Relaxed structures: Cs4RuO4

In Cs4RuO4, every Cs atom was replaced by K, Rb or Tl. Each began in the structure of Cs4RuO4, and the atoms and the lattice relaxed within its symmetry.

Cs4RuO4 (C2/m), spin-polarized, relaxed in r2SCAN (VASP):
{"group": "C2/m", "cell": {"a": 10.415, "b": 6.707, "c": 6.713, "beta": 108.38}, "sites": [["Cs", "4i", 0.119, 0.5, 0.8489], ["Cs", "4i", 0.1892, 0, 0.5838], ["O", "8j", 0.102, 0.2001, 0.1825], ["Ru", "2a", 0, 0, 0]]}

Cs4RuO4 (C2/m), spin-polarized, relaxed in PBEsol (VASP):
{"group": "C2/m", "cell": {"a": 10.292, "b": 6.613, "c": 6.632, "beta": 108.36}, "sites": [["Cs", "4i", 0.12, 0.5, 0.8524], ["Cs", "4i", 0.1884, 0, 0.5825], ["O", "8j", 0.1029, 0.202, 0.1837], ["Ru", "2a", 0, 0, 0]]}

K4RuO4 (C2/m), spin-polarized, relaxed in PBEsol (VASP):
{"group": "C2/m", "cell": {"a": 9.125, "b": 6.239, "c": 6.111, "beta": 106.06}, "sites": [["K", "4i", 0.1235, 0.5, 0.8659], ["K", "4i", 0.1907, 0, 0.582], ["O", "8j", 0.107, 0.2133, 0.2003], ["Ru", "2a", 0, 0, 0]]}

Rb4RuO4 (C2/m), spin-polarized, relaxed in PBEsol (VASP):
{"group": "C2/m", "cell": {"a": 9.627, "b": 6.433, "c": 6.339, "beta": 106.82}, "sites": [["O", "8j", 0.1039, 0.2073, 0.1934], ["Rb", "4i", 0.1232, 0.5, 0.8607], ["Rb", "4i", 0.1891, 0, 0.5852], ["Ru", "2a", 0, 0, 0]]}

Tl4RuO4 (C2/m), spin-polarized, relaxed in PBEsol (VASP):
{"group": "C2/m", "cell": {"a": 10.646, "b": 5.806, "c": 7.414, "beta": 131.53}, "sites": [["O", "8j", 0.0703, 0.2279, 0.9006], ["Ru", "2a", 0, 0, 0], ["Tl", "4i", 0.114, 0.5, 0.4253], ["Tl", "4i", 0.2074, 0, 0.793]]}

Rb4RuO4 (C2/m), held on the lattice of Cs4RuO4, spin-polarized, relaxed in r2SCAN (VASP):
{"group": "C2/m", "cell": {"a": 10.415, "b": 6.707, "c": 6.717, "beta": 108.44}, "sites": [["O", "8j", 0.1029, 0.201, 0.183], ["Rb", "4i", 0.124, 0.5, 0.8844], ["Rb", "4i", 0.1956, 0, 0.5641], ["Ru", "2a", 0, 0, 0]]}

Rb4RuO4 (C2/m), held on the lattice of Cs4RuO4, spin-polarized, relaxed in PBEsol (VASP):
{"group": "C2/m", "cell": {"a": 10.291, "b": 6.613, "c": 6.632, "beta": 108.36}, "sites": [["O", "8j", 0.1034, 0.2028, 0.1846], ["Rb", "4i", 0.1239, 0.5, 0.8836], ["Rb", "4i", 0.1945, 0, 0.5648], ["Ru", "2a", 0, 0, 0]]}
